Relaxed surfaces of ZrTi11O24 (Cm)

Miller indices refer to the conventional cell with roughly a = 12.3 Å, b = 11.3 Å, c = 6.6 Å, beta = 107.0°. A slab's termination, or an adsorbate's site, needn't be the most stable one. Unless it was free, the lattice is the bulk crystal's, which may come from another functional.

A (001) slab (48 O, 22 Ti and 2 Zr atoms), relaxed in r2SCAN with the first 21 atoms held:
72
Lattice="8.3322 0 0 -0.7189 8.3011 0 0 0 26.0757" pbc="T T F"
O 0.821 6.89 6.198
O 3.942 1.446 6.347
O 6.513 4.249 6.347
O 6.874 1.338 6.537
O 1.074 1.656 6.499
O 6.056 7.089 6.5
O 1.119 4.075 6.563
O 3.602 4.338 6.556
O 3.65 6.834 6.563
Zr -0.566 8.161 6.842
Ti 5.254 0.25 6.879
Ti 2.661 2.67 6.86
Ti 7.817 3.046 6.879
Ti 5.182 5.42 6.86
Ti 2.061 5.751 6.87
O 5.195 0.338 8.648
O 7.724 3.097 8.648
O 1.916 5.886 8.644
O 2.739 2.533 8.668
O 5.325 5.353 8.668
O -0.474 8.077 8.797
Ti 2.613 2.701 10.444
Ti 5.148 5.465 10.444
Ti 2.053 5.759 10.447
Ti 5.286 0.244 10.482
O 6.903 1.311 10.549
Ti 7.826 3.014 10.482
O 1.128 4.054 10.51
O 3.672 6.828 10.51
Ti -0.657 8.244 10.538
O 3.633 4.31 10.754
O 1.061 1.581 10.884
O 6.13 7.108 10.884
O 3.958 1.447 10.984
O 6.513 4.233 10.984
O 0.731 6.972 10.981
O 5.367 0.137 12.635
O 7.94 2.942 12.635
O 2.229 5.597 12.558
O 8.274 0.054 12.779
O 2.511 2.82 12.759
O 5.02 5.556 12.759
O 2.465 0.386 13.125
Ti 4.079 1.381 13.149
O 4.993 3.062 13.078
Ti 6.589 4.118 13.149
O 7.441 5.812 13.125
Ti 0.959 1.714 13.154
Ti 3.518 4.416 13.193
Zr 0.838 6.873 13.192
Ti 5.989 7.197 13.154
O 0.812 1.796 14.925
O 5.894 7.336 14.925
O 4.178 1.293 14.98
O 6.686 4.027 14.98
O 3.332 4.586 14.952
O 0.994 6.731 15.161
Ti 0.913 1.704 16.741
Ti 5.993 7.243 16.741
Ti 4.079 1.357 16.754
Ti 6.613 4.121 16.754
Ti 3.449 4.477 16.769
Ti 0.843 6.869 16.887
O 8.319 0.012 17.041
O 2.515 2.782 17.002
O 5.059 5.555 17.002
O 4.988 3.067 17.129
O 5.411 0.138 17.246
O 2.467 0.307 17.158
O 7.942 2.899 17.246
O 7.52 5.817 17.158
O 2.179 5.644 17.386

A (001) slab with H2O added as an adsorbate (2 H, 49 O, 22 Ti and 2 Zr atoms), relaxed in r2SCAN with the first 21 atoms held:
75
Lattice="8.3322 0 0 -0.7189 8.3011 0 0 0 26.0757" pbc="T T F"
O 0.821 6.89 6.198
O 3.942 1.446 6.347
O 6.513 4.249 6.347
O 6.874 1.338 6.537
O 1.074 1.656 6.499
O 6.056 7.089 6.5
O 1.119 4.075 6.563
O 3.602 4.338 6.556
O 3.65 6.834 6.563
Zr -0.566 8.161 6.842
Ti 5.254 0.25 6.879
Ti 2.661 2.67 6.86
Ti 7.817 3.046 6.879
Ti 5.182 5.42 6.86
Ti 2.061 5.751 6.87
O 5.195 0.338 8.648
O 7.724 3.097 8.648
O 1.916 5.886 8.644
O 2.739 2.533 8.668
O 5.325 5.353 8.668
O -0.474 8.077 8.797
Ti 2.607 2.697 10.444
Ti 5.148 5.463 10.444
Ti 2.055 5.759 10.447
Ti 5.287 0.243 10.481
O 6.902 1.31 10.55
Ti 7.832 3.009 10.482
O 1.129 4.056 10.511
O 3.674 6.825 10.507
Ti -0.652 8.25 10.538
O 3.633 4.308 10.755
O 1.06 1.581 10.871
O 6.132 7.109 10.887
O 3.953 1.44 10.985
O 6.518 4.23 10.982
O 0.735 6.977 10.983
O 5.365 0.133 12.63
O 7.946 2.938 12.643
O 2.233 5.597 12.555
O 5.018 5.556 12.749
O 8.276 0.059 12.795
O 2.509 2.816 12.761
Ti 4.079 1.382 13.137
O 4.993 3.061 13.061
Ti 6.591 4.116 13.131
O 7.439 5.815 13.112
Ti 5.99 7.196 13.144
O 2.465 0.386 13.157
Ti 0.958 1.716 13.215
Ti 3.518 4.409 13.182
Zr 0.839 6.872 13.188
O 3.326 4.57 14.948
O 5.881 7.33 14.92
O 4.212 1.308 14.971
O 0.843 1.802 14.974
O 6.668 4.043 14.962
O 0.983 6.667 15.155
Ti 4.086 1.354 16.736
Ti 6.596 4.134 16.732
Ti 5.985 7.244 16.731
Ti 0.915 1.679 16.835
Ti 3.45 4.476 16.759
Ti 0.845 6.851 16.875
O 8.321 0 17.022
O 2.54 2.772 17.05
O 5.038 5.57 16.998
O 2.498 0.272 17.094
O 4.988 3.081 17.133
O 7.905 2.912 17.225
O 7.505 5.819 17.169
O 5.427 0.155 17.26
O 2.16 5.616 17.407
O 1.009 1.722 19.135
H 1.696 2.392 19.247
H 0.18 2.204 19.259

A (001) slab with H2O added as an adsorbate (2 H, 49 O, 22 Ti and 2 Zr atoms), relaxed in r2SCAN with the first 21 atoms held:
75
Lattice="8.3322 0 0 -0.7189 8.3011 0 0 0 26.0757" pbc="T T F"
O 0.821 6.89 6.198
O 3.942 1.446 6.347
O 6.513 4.249 6.347
O 6.874 1.338 6.537
O 1.074 1.656 6.499
O 6.056 7.089 6.5
O 1.119 4.075 6.563
O 3.602 4.338 6.556
O 3.65 6.834 6.563
Zr -0.566 8.161 6.842
Ti 5.254 0.25 6.879
Ti 2.661 2.67 6.86
Ti 7.817 3.046 6.879
Ti 5.182 5.42 6.86
Ti 2.061 5.751 6.87
O 5.195 0.338 8.648
O 7.724 3.097 8.648
O 1.916 5.886 8.644
O 2.739 2.533 8.668
O 5.325 5.353 8.668
O -0.474 8.077 8.797
Ti 2.612 2.702 10.443
Ti 5.157 5.457 10.445
Ti 2.056 5.759 10.446
Ti 5.286 0.241 10.481
Ti 7.818 3.021 10.486
O 1.13 4.052 10.511
O 3.675 6.825 10.513
Ti -0.658 8.245 10.537
O 6.904 1.31 10.55
O 3.636 4.308 10.757
O 1.061 1.58 10.89
O 6.134 7.104 10.889
O 3.962 1.446 10.982
O 6.516 4.236 10.985
O 0.731 6.967 10.981
O 5.371 0.133 12.631
O 2.235 5.593 12.555
O 2.515 2.817 12.75
O 7.938 2.944 12.65
O 8.277 0.047 12.773
O 5.028 5.551 12.773
O 2.47 0.383 13.114
Ti 4.083 1.376 13.138
Ti 0.961 1.712 13.136
O 4.997 3.057 13.084
Ti 6.593 4.109 13.22
Ti 3.524 4.41 13.183
O 7.446 5.808 13.163
Zr 0.844 6.869 13.186
Ti 5.993 7.193 13.15
O 0.821 1.782 14.911
O 3.329 4.575 14.945
O 5.89 7.358 14.923
O 4.182 1.284 14.975
O 6.664 4.012 15.033
O 1.045 6.748 15.156
Ti 4.083 1.351 16.743
Ti 0.93 1.687 16.719
Ti 5.999 7.248 16.731
Ti 6.629 4.148 16.845
Ti 3.454 4.467 16.755
Ti 0.871 6.87 16.877
O 0.001 0.004 17.045
O 2.513 2.772 16.992
O 5.062 5.558 16.986
O 7.546 5.822 17.117
O 2.485 0.299 17.17
O 7.98 2.879 17.25
O 4.957 3.052 17.158
O 5.431 0.148 17.26
O 2.185 5.629 17.398
H 5.828 3.363 19.189
O 6.49 4.068 19.155
H 7.33 3.623 19.319

A (001) slab with H2O added as an adsorbate (2 H, 49 O, 22 Ti and 2 Zr atoms), relaxed in r2SCAN with the first 21 atoms held:
75
Lattice="8.3322 0 0 -0.7189 8.3011 0 0 0 26.0757" pbc="T T F"
O 2.174 5.648 6.198
O 5.402 0.143 6.309
O 7.937 2.907 6.309
O 2.46 0.313 6.414
O 7.514 5.824 6.414
O 8.31 0.021 6.521
O 4.982 3.073 6.456
O 2.511 2.787 6.568
O 5.054 5.559 6.568
Ti 0.837 6.874 6.693
Ti 4.071 1.362 6.824
Ti 0.903 1.713 6.809
Ti 6.608 4.128 6.824
Ti 3.444 4.482 6.813
Ti 5.984 7.252 6.809
O 0.981 6.743 8.42
O 4.175 1.286 8.593
O 0.793 1.817 8.627
O 6.692 4.03 8.594
O 3.324 4.593 8.63
O 5.871 7.353 8.627
O 2.452 0.403 10.444
Ti 4.069 1.393 10.424
Ti 0.928 1.702 10.396
Ti 6.575 4.128 10.424
Ti 3.504 4.428 10.392
O 7.423 5.823 10.444
Zr 0.806 6.902 10.387
Ti 5.997 7.229 10.396
O 4.976 3.077 10.475
O 8.253 0.072 10.722
O 2.489 2.829 10.819
O 5.009 5.577 10.818
O 5.37 0.155 10.939
O 7.921 2.937 10.938
O 2.203 5.621 11.011
O 3.963 1.463 12.559
O 6.496 4.228 12.559
O 0.711 6.989 12.625
O 1.042 1.574 12.722
O 6.135 7.127 12.723
O 3.617 4.326 12.76
O 1.115 4.068 13.032
O 3.656 6.839 13.035
Ti 5.288 0.252 13.062
O 6.901 1.312 13.093
Ti 2.592 2.705 13.064
Ti 7.819 3.011 13.058
Ti 5.142 5.485 13.069
Ti 2.041 5.77 13.077
Ti -0.648 8.236 13.267
O 2.747 2.557 14.845
O 5.108 0.345 14.898
O 7.702 3.187 14.893
O 5.306 5.35 14.851
O 1.913 5.88 14.917
O -0.486 8.087 14.968
Ti 5.198 0.261 16.65
Ti 2.633 2.654 16.632
Ti 7.796 3.094 16.642
Ti 5.193 5.443 16.64
Ti 2.153 5.661 16.636
O 1.016 1.738 16.922
O 3.595 4.34 16.915
O 6.779 1.42 17.007
O 1.109 4.111 17.024
O 3.604 6.837 17.023
O 5.967 7.129 16.958
Zr -0.698 8.278 17.129
O 3.865 1.43 17.215
O 6.516 4.318 17.213
O 0.873 6.835 17.511
H 0.909 6.898 18.475
O -0.599 8.269 19.12
H 8.258 0.542 19.857

A (001) slab with H2O added as an adsorbate (2 H, 49 O, 22 Ti and 2 Zr atoms), relaxed in r2SCAN with the first 21 atoms held:
75
Lattice="8.3322 0 0 -0.7189 8.3011 0 0 0 26.0757" pbc="T T F"
O 2.174 5.648 6.198
O 5.402 0.143 6.309
O 7.937 2.907 6.309
O 2.46 0.313 6.414
O 7.514 5.824 6.414
O 8.31 0.021 6.521
O 4.982 3.073 6.456
O 2.511 2.787 6.568
O 5.054 5.559 6.568
Ti 0.837 6.874 6.693
Ti 4.071 1.362 6.824
Ti 0.903 1.713 6.809
Ti 6.608 4.128 6.824
Ti 3.444 4.482 6.813
Ti 5.984 7.252 6.809
O 0.981 6.743 8.42
O 4.175 1.286 8.593
O 0.793 1.817 8.627
O 6.692 4.03 8.594
O 3.324 4.593 8.63
O 5.871 7.353 8.627
O 2.449 0.403 10.44
Ti 4.068 1.393 10.424
Ti 0.935 1.715 10.398
Ti 6.576 4.129 10.424
Ti 3.503 4.429 10.39
O 7.423 5.827 10.44
Zr 0.818 6.892 10.387
Ti 5.985 7.221 10.397
O 4.979 3.075 10.485
O 8.255 0.07 10.764
O 2.493 2.83 10.817
O 5.008 5.573 10.818
O 5.359 0.15 10.935
O 7.926 2.949 10.933
O 2.21 5.615 11.013
O 3.951 1.46 12.576
O 6.498 4.239 12.575
O 0.709 6.991 12.605
O 1.043 1.583 12.693
O 6.128 7.125 12.702
O 3.616 4.323 12.793
O 6.895 1.317 13.035
O 1.112 4.067 13.044
O 3.657 6.842 13.045
Ti 5.279 0.255 13.078
Ti 2.591 2.712 13.09
Ti 7.814 3.02 13.073
Ti 5.134 5.485 13.093
Ti 2.038 5.772 13.117
Ti -0.662 8.251 13.123
O 5.176 0.346 14.912
O 2.71 2.546 14.873
O 7.717 3.109 14.907
O 5.3 5.367 14.874
O 1.903 5.898 14.917
O -0.484 8.11 14.861
Ti 5.238 0.26 16.678
Ti 2.648 2.68 16.668
Ti 7.802 3.059 16.672
Ti 5.17 5.428 16.67
Ti 2.065 5.746 16.69
Zr -0.59 8.174 16.86
O 6.846 1.363 17.033
O 1.109 4.088 16.994
O 3.592 4.342 16.997
O 3.636 6.84 17.004
O 6.027 7.095 17.043
O 1.061 1.689 17.087
O 3.916 1.444 17.214
O 6.508 4.268 17.209
O 0.837 6.864 17.411
H 0.247 7.648 19.333
O -0.489 8.275 19.279
H 0.603 0.831 19.512

A (001) slab with H2O added as an adsorbate (2 H, 49 O, 22 Ti and 2 Zr atoms), relaxed in r2SCAN with the first 21 atoms held:
75
Lattice="8.3322 0 0 -0.7189 8.3011 0 0 0 26.0757" pbc="T T F"
O 0.821 6.89 6.198
O 3.942 1.446 6.347
O 6.513 4.249 6.347
O 6.874 1.338 6.537
O 1.074 1.656 6.499
O 6.056 7.089 6.5
O 1.119 4.075 6.563
O 3.602 4.338 6.556
O 3.65 6.834 6.563
Zr -0.566 8.161 6.842
Ti 5.254 0.25 6.879
Ti 2.661 2.67 6.86
Ti 7.817 3.046 6.879
Ti 5.182 5.42 6.86
Ti 2.061 5.751 6.87
O 5.195 0.338 8.648
O 7.724 3.097 8.648
O 1.916 5.886 8.644
O 2.739 2.533 8.668
O 5.325 5.353 8.668
O -0.474 8.077 8.797
Ti 2.612 2.702 10.443
Ti 5.147 5.466 10.443
Ti 5.289 0.245 10.48
Ti 7.826 3.011 10.48
O 1.13 4.054 10.51
Ti 2.047 5.766 10.452
O 3.673 6.826 10.51
Ti -0.647 8.237 10.54
O 6.906 1.309 10.55
O 3.634 4.309 10.762
O 1.064 1.577 10.886
O 6.134 7.106 10.885
O 3.96 1.443 10.982
O 6.515 4.23 10.981
O 0.733 6.974 10.992
O 5.371 0.134 12.63
O 7.944 2.939 12.631
O 2.227 5.6 12.563
O 2.515 2.813 12.746
O 5.025 5.554 12.746
O 8.282 0.05 12.788
O 2.471 0.382 13.143
Ti 4.086 1.378 13.14
Ti 0.964 1.709 13.148
O 5.001 3.058 13.067
Ti 6.594 4.115 13.138
O 7.446 5.809 13.12
Ti 5.996 7.193 13.14
Ti 3.522 4.411 13.168
Zr 0.846 6.866 13.241
O 0.814 1.815 14.921
O 3.333 4.576 14.927
O 5.888 7.33 14.913
O 4.204 1.299 14.974
O 6.691 4.024 14.973
O 0.952 6.724 15.204
Ti 4.094 1.357 16.744
Ti 0.915 1.711 16.732
Ti 6.612 4.119 16.743
Ti 3.458 4.468 16.74
Ti 5.992 7.238 16.723
O 8.314 0.018 17.018
O 2.524 2.776 16.998
O 5.053 5.548 16.98
Ti 0.844 6.905 16.957
O 2.481 0.315 17.131
O 5 3.06 17.131
O 7.484 5.812 17.188
O 5.41 0.126 17.252
O 7.955 2.909 17.255
O 2.215 5.632 17.377
H -0.06 6.206 19.309
O 0.683 6.82 19.26
H 1.467 6.269 19.388

A (001) slab with NH3 added as an adsorbate (3 H, 1 N, 48 O, 22 Ti and 2 Zr atoms), relaxed in r2SCAN with the first 21 atoms held:
76
Lattice="8.3322 0 0 -0.7189 8.3011 0 0 0 26.0757" pbc="T T F"
O 0.821 6.89 6.198
O 3.942 1.446 6.347
O 6.513 4.249 6.347
O 6.874 1.338 6.537
O 1.074 1.656 6.499
O 6.056 7.089 6.5
O 1.119 4.075 6.563
O 3.602 4.338 6.556
O 3.65 6.834 6.563
Zr -0.566 8.161 6.842
Ti 5.254 0.25 6.879
Ti 2.661 2.67 6.86
Ti 7.817 3.046 6.879
Ti 5.182 5.42 6.86
Ti 2.061 5.751 6.87
O 5.195 0.338 8.648
O 7.724 3.097 8.648
O 1.916 5.886 8.644
O 2.739 2.533 8.668
O 5.325 5.353 8.668
O -0.474 8.077 8.797
Ti 2.606 2.696 10.444
Ti 5.149 5.463 10.445
Ti 2.056 5.759 10.446
Ti 5.288 0.242 10.481
Ti 7.835 3.007 10.482
O 1.13 4.056 10.512
O 3.675 6.825 10.506
Ti -0.651 8.253 10.538
O 6.902 1.31 10.55
O 3.634 4.308 10.758
O 1.06 1.583 10.862
O 6.132 7.109 10.888
O 3.954 1.44 10.987
O 6.519 4.23 10.984
O 0.736 6.977 10.981
O 5.365 0.133 12.63
O 7.945 2.938 12.646
O 2.234 5.598 12.554
O 5.02 5.556 12.746
O 8.275 0.057 12.791
O 2.51 2.817 12.767
Ti 4.078 1.381 13.134
O 4.994 3.06 13.063
Ti 6.592 4.116 13.126
O 7.442 5.814 13.116
Ti 5.993 7.197 13.141
O 2.466 0.386 13.155
Ti 0.956 1.715 13.235
Ti 3.519 4.409 13.179
Zr 0.839 6.874 13.181
O 3.335 4.581 14.946
O 5.893 7.338 14.921
O 4.215 1.295 14.974
O 0.84 1.781 14.981
O 6.655 4.05 14.962
O 0.998 6.679 15.152
Ti 4.091 1.346 16.735
Ti 6.587 4.145 16.729
Ti 5.999 7.248 16.728
Ti 3.453 4.472 16.754
Ti 0.909 1.71 16.879
Ti 0.857 6.852 16.868
O 2.542 2.764 17.009
O 5.041 5.574 16.999
O -0.711 8.292 17.049
O 2.531 0.249 17.143
O 4.984 3.084 17.145
O 7.905 2.93 17.216
O 7.508 5.818 17.172
O 5.45 0.163 17.273
O 2.162 5.604 17.414
N 0.982 1.699 19.151
H 1.7 1.098 19.536
H 0.078 1.406 19.5
H 1.149 2.651 19.456

A (001) slab with NH3 added as an adsorbate (3 H, 1 N, 48 O, 22 Ti and 2 Zr atoms), relaxed in r2SCAN with the first 21 atoms held:
76
Lattice="8.3322 0 0 -0.7189 8.3011 0 0 0 26.0757" pbc="T T F"
O 0.821 6.89 6.198
O 3.942 1.446 6.347
O 6.513 4.249 6.347
O 6.874 1.338 6.537
O 1.074 1.656 6.499
O 6.056 7.089 6.5
O 1.119 4.075 6.563
O 3.602 4.338 6.556
O 3.65 6.834 6.563
Zr -0.566 8.161 6.842
Ti 5.254 0.25 6.879
Ti 2.661 2.67 6.86
Ti 7.817 3.046 6.879
Ti 5.182 5.42 6.86
Ti 2.061 5.751 6.87
O 5.195 0.338 8.648
O 7.724 3.097 8.648
O 1.916 5.886 8.644
O 2.739 2.533 8.668
O 5.325 5.353 8.668
O -0.474 8.077 8.797
Ti 2.616 2.708 10.443
Ti 5.14 5.461 10.443
Ti 2.061 5.751 10.447
Ti 5.289 0.245 10.482
O 6.906 1.308 10.545
Ti 7.825 3.011 10.481
O 1.126 4.053 10.514
O 3.673 6.83 10.514
Ti -0.654 8.242 10.539
O 3.628 4.314 10.718
O 1.063 1.58 10.888
O 6.13 7.106 10.888
O 3.966 1.456 10.988
O 6.505 4.224 10.988
O 0.736 6.967 10.977
O 5.371 0.14 12.631
O 7.938 2.938 12.631
O 2.241 5.586 12.574
O 8.275 0.053 12.775
O 2.516 2.824 12.77
O 5.016 5.551 12.771
O 2.466 0.387 13.113
Ti 4.079 1.383 13.136
Ti 0.966 1.715 13.144
O 4.993 3.062 13.11
Ti 6.587 4.118 13.136
O 7.441 5.812 13.112
Ti 5.988 7.191 13.144
Zr 0.844 6.868 13.175
Ti 3.516 4.417 13.282
O 0.816 1.806 14.923
O 5.883 7.332 14.922
O 4.172 1.259 14.975
O 6.719 4.037 14.974
O 3.353 4.56 15.022
O 0.955 6.763 15.147
Ti 4.087 1.351 16.737
Ti 0.916 1.714 16.73
Ti 6.619 4.111 16.737
Ti 5.984 7.241 16.731
Ti 3.435 4.489 16.919
Ti 0.801 6.905 16.868
O 8.292 0.036 17.039
O 2.53 2.767 17.026
O 5.07 5.541 17.022
O 5.055 3.006 17.107
O 2.445 0.316 17.174
O 7.504 5.838 17.179
O 5.383 0.101 17.276
O 7.975 2.926 17.274
O 2.125 5.684 17.372
N 3.586 4.337 19.187
H 4.32 3.712 19.495
H 2.695 4 19.531
H 3.746 5.261 19.569

A (001) slab with NH3 added as an adsorbate (3 H, 1 N, 48 O, 22 Ti and 2 Zr atoms), relaxed in r2SCAN with the first 21 atoms held:
76
Lattice="8.3322 0 0 -0.7189 8.3011 0 0 0 26.0757" pbc="T T F"
O 2.174 5.648 6.198
O 5.402 0.143 6.309
O 7.937 2.907 6.309
O 2.46 0.313 6.414
O 7.514 5.824 6.414
O 8.31 0.021 6.521
O 4.982 3.073 6.456
O 2.511 2.787 6.568
O 5.054 5.559 6.568
Ti 0.837 6.874 6.693
Ti 4.071 1.362 6.824
Ti 0.903 1.713 6.809
Ti 6.608 4.128 6.824
Ti 3.444 4.482 6.813
Ti 5.984 7.252 6.809
O 0.981 6.743 8.42
O 4.175 1.286 8.593
O 0.793 1.817 8.627
O 6.692 4.03 8.594
O 3.324 4.593 8.63
O 5.871 7.353 8.627
O 2.447 0.404 10.434
Ti 4.068 1.39 10.425
Ti 0.939 1.723 10.399
Ti 6.57 4.136 10.424
Ti 3.512 4.432 10.389
O 7.429 5.827 10.442
Zr 0.826 6.888 10.385
Ti 5.974 7.204 10.398
O 4.981 3.07 10.492
O 8.258 0.067 10.782
O 2.496 2.833 10.82
O 5.012 5.568 10.787
O 5.352 0.14 10.935
O 7.925 2.957 10.933
O 2.222 5.616 11.02
O 3.947 1.455 12.577
O 6.496 4.246 12.597
O 0.718 6.99 12.593
O 1.045 1.588 12.672
O 6.12 7.118 12.699
O 3.622 4.326 12.826
O 6.892 1.317 13.008
O 1.116 4.07 13.046
Ti -0.673 8.255 13.044
Ti 5.277 0.251 13.075
Ti 2.595 2.717 13.09
Ti 7.813 3.024 13.065
Ti 2.042 5.774 13.121
O 3.656 6.842 13.077
Ti 5.142 5.48 13.197
O -0.478 8.091 14.795
O 5.202 0.367 14.914
O 2.706 2.526 14.873
O 7.746 3.064 14.9
O 1.864 5.91 14.927
O 5.287 5.407 14.95
Ti 5.244 0.269 16.677
Ti 2.652 2.676 16.665
Ti 7.832 3.03 16.666
Ti 2.044 5.763 16.692
Zr -0.568 8.164 16.738
Ti 5.174 5.432 16.833
O 1.114 4.071 17.007
O 3.564 4.353 16.984
O 3.598 6.884 17.009
O 6.879 1.35 17.055
O 1.085 1.648 17.081
O 6.036 7.129 17.088
O 3.956 1.486 17.23
O 6.544 4.237 17.182
O 0.785 6.865 17.419
N 5.054 5.413 19.116
H 4.861 4.462 19.407
H 5.955 5.684 19.489
H 4.342 6.026 19.493

A (001) slab with NH3 added as an adsorbate (3 H, 1 N, 48 O, 22 Ti and 2 Zr atoms), relaxed in r2SCAN with the first 21 atoms held:
76
Lattice="8.3322 0 0 -0.7189 8.3011 0 0 0 26.0757" pbc="T T F"
O 2.174 5.648 6.198
O 5.402 0.143 6.309
O 7.937 2.907 6.309
O 2.46 0.313 6.414
O 7.514 5.824 6.414
O 8.31 0.021 6.521
O 4.982 3.073 6.456
O 2.511 2.787 6.568
O 5.054 5.559 6.568
Ti 0.837 6.874 6.693
Ti 4.071 1.362 6.824
Ti 0.903 1.713 6.809
Ti 6.608 4.128 6.824
Ti 3.444 4.482 6.813
Ti 5.984 7.252 6.809
O 0.981 6.743 8.42
O 4.175 1.286 8.593
O 0.793 1.817 8.627
O 6.692 4.03 8.594
O 3.324 4.593 8.63
O 5.871 7.353 8.627
O 2.452 0.403 10.444
Ti 4.068 1.394 10.424
Ti 0.928 1.703 10.397
Ti 6.575 4.128 10.425
Ti 3.505 4.427 10.391
O 7.423 5.824 10.444
Zr 0.806 6.902 10.387
Ti 5.996 7.229 10.396
O 4.977 3.077 10.476
O 8.252 0.073 10.72
O 2.491 2.829 10.818
O 5.009 5.576 10.819
O 5.37 0.157 10.938
O 7.92 2.938 10.938
O 2.204 5.619 11.006
O 3.961 1.464 12.564
O 6.496 4.23 12.563
O 0.711 6.989 12.619
O 1.041 1.573 12.719
O 6.136 7.128 12.72
O 3.62 4.323 12.772
O 1.117 4.067 13.026
O 3.658 6.837 13.024
Ti 5.287 0.253 13.064
O 6.9 1.314 13.096
Ti 2.589 2.705 13.071
Ti 7.818 3.012 13.062
Ti 5.142 5.489 13.073
Ti 2.042 5.769 13.07
Ti -0.649 8.235 13.264
O 5.101 0.333 14.897
O 2.716 2.542 14.857
O 7.718 3.191 14.896
O 5.313 5.377 14.859
O 1.923 5.881 14.901
O -0.485 8.082 14.963
Ti 2.628 2.66 16.644
Ti 7.791 3.1 16.649
Ti 5.188 5.449 16.647
Ti 2.153 5.669 16.623
Ti 5.193 0.272 16.651
O 6.768 1.435 16.949
O 3.606 4.338 16.919
O 1.025 1.733 17.012
O 1.121 4.105 17.004
O 3.607 6.837 17.005
O 5.966 7.136 17.037
Zr -0.707 8.286 17.127
O 3.866 1.431 17.224
O 6.52 4.325 17.217
O 0.867 6.82 17.465
H 0.77 6.891 18.434
N -0.612 8.243 19.239
H 0.638 0.574 19.822
H 7.092 7.727 19.843

A (001) slab with NH3 added as an adsorbate (3 H, 1 N, 48 O, 22 Ti and 2 Zr atoms), relaxed in r2SCAN with the first 21 atoms held:
76
Lattice="8.3322 0 0 -0.7189 8.3011 0 0 0 26.0757" pbc="T T F"
O 2.174 5.648 6.198
O 5.402 0.143 6.309
O 7.937 2.907 6.309
O 2.46 0.313 6.414
O 7.514 5.824 6.414
O 8.31 0.021 6.521
O 4.982 3.073 6.456
O 2.511 2.787 6.568
O 5.054 5.559 6.568
Ti 0.837 6.874 6.693
Ti 4.071 1.362 6.824
Ti 0.903 1.713 6.809
Ti 6.608 4.128 6.824
Ti 3.444 4.482 6.813
Ti 5.984 7.252 6.809
O 0.981 6.743 8.42
O 4.175 1.286 8.593
O 0.793 1.817 8.627
O 6.692 4.03 8.594
O 3.324 4.593 8.63
O 5.871 7.353 8.627
O 2.45 0.403 10.44
Ti 4.067 1.393 10.424
Ti 0.935 1.713 10.398
Ti 6.576 4.129 10.424
Ti 3.503 4.429 10.39
O 7.424 5.826 10.44
Zr 0.817 6.892 10.387
Ti 5.987 7.222 10.398
O 4.979 3.075 10.484
O 8.256 0.07 10.76
O 2.493 2.83 10.818
O 5.009 5.573 10.818
O 5.36 0.15 10.934
O 7.926 2.948 10.934
O 2.21 5.614 11.013
O 3.952 1.461 12.575
O 6.499 4.238 12.575
O 0.71 6.99 12.607
O 1.044 1.582 12.699
O 6.127 7.124 12.698
O 3.618 4.323 12.793
O 6.894 1.319 13.037
O 1.113 4.066 13.044
O 3.658 6.841 13.044
Ti 5.281 0.254 13.072
Ti 2.591 2.711 13.09
Ti 7.816 3.018 13.071
Ti 5.135 5.485 13.09
Ti 2.038 5.773 13.117
Ti -0.663 8.249 13.135
O 5.175 0.344 14.908
O 2.72 2.549 14.874
O 7.719 3.116 14.908
O 5.308 5.37 14.874
O 1.907 5.892 14.916
O -0.507 8.105 14.867
Ti 5.242 0.26 16.671
Ti 2.653 2.677 16.668
Ti 7.807 3.057 16.671
Ti 5.176 5.427 16.668
Ti 2.07 5.744 16.689
Zr -0.573 8.167 16.89
O 6.836 1.372 17.041
O 1.119 4.083 17.004
O 3.606 4.336 17.001
O 3.643 6.834 17.004
O 1.062 1.687 17.072
O 6.026 7.097 17.074
O 3.917 1.437 17.223
O 6.52 4.275 17.223
O 0.85 6.863 17.402
N -0.679 8.264 19.322
H 0.958 0.213 19.67
H 7.695 0.616 19.698
H 7.437 7.337 19.669

A (001) slab (48 O, 22 Ti and 2 Zr atoms), relaxed in r2SCAN with the first 21 atoms held:
72
Lattice="8.3322 0 0 -0.7189 8.3011 0 0 0 26.0757" pbc="T T F"
O 2.174 5.648 6.198
O 5.402 0.143 6.309
O 7.937 2.907 6.309
O 2.46 0.313 6.414
O 7.514 5.824 6.414
O 8.31 0.021 6.521
O 4.982 3.073 6.456
O 2.511 2.787 6.568
O 5.054 5.559 6.568
Ti 0.837 6.874 6.693
Ti 4.071 1.362 6.824
Ti 0.903 1.713 6.809
Ti 6.608 4.128 6.824
Ti 3.444 4.482 6.813
Ti 5.984 7.252 6.809
O 0.981 6.743 8.42
O 4.175 1.286 8.593
O 0.793 1.817 8.627
O 6.692 4.03 8.594
O 3.324 4.593 8.63
O 5.871 7.353 8.627
O 2.448 0.402 10.439
Ti 4.068 1.392 10.425
Ti 0.94 1.722 10.398
Ti 6.578 4.128 10.425
Ti 3.503 4.428 10.39
O 7.424 5.827 10.439
Zr 0.823 6.887 10.387
Ti 5.978 7.216 10.398
O 4.981 3.074 10.489
O 8.257 0.068 10.778
O 2.494 2.831 10.815
O 5.008 5.572 10.815
O 5.355 0.147 10.933
O 7.929 2.953 10.932
O 2.214 5.611 11.017
O 3.948 1.46 12.582
O 6.499 4.242 12.582
O 0.712 6.989 12.598
O 1.044 1.587 12.688
O 6.122 7.124 12.687
O 3.617 4.325 12.807
O 6.893 1.32 13.019
Ti 5.275 0.256 13.086
Ti 2.592 2.714 13.104
Ti 7.813 3.023 13.085
O 1.111 4.069 13.054
Ti 5.133 5.485 13.104
Ti 2.037 5.774 13.132
O 3.655 6.843 13.054
Ti -0.67 8.255 13.063
O -0.49 8.089 14.812
O 5.2 0.347 14.916
O 2.704 2.548 14.882
O 7.718 3.091 14.916
O 5.308 5.386 14.882
O 1.893 5.905 14.93
Ti 5.242 0.264 16.69
Ti 2.645 2.684 16.684
Ti 7.804 3.056 16.689
Ti 5.168 5.434 16.684
Ti 2.049 5.764 16.71
Zr -0.578 8.172 16.763
O 6.859 1.351 17.043
O 1.103 4.089 16.995
O 3.586 4.353 16.999
O 3.635 6.849 16.994
O 1.062 1.672 17.08
O 6.041 7.099 17.082
O 3.93 1.458 17.203
O 6.5 4.26 17.202
O 0.812 6.897 17.396
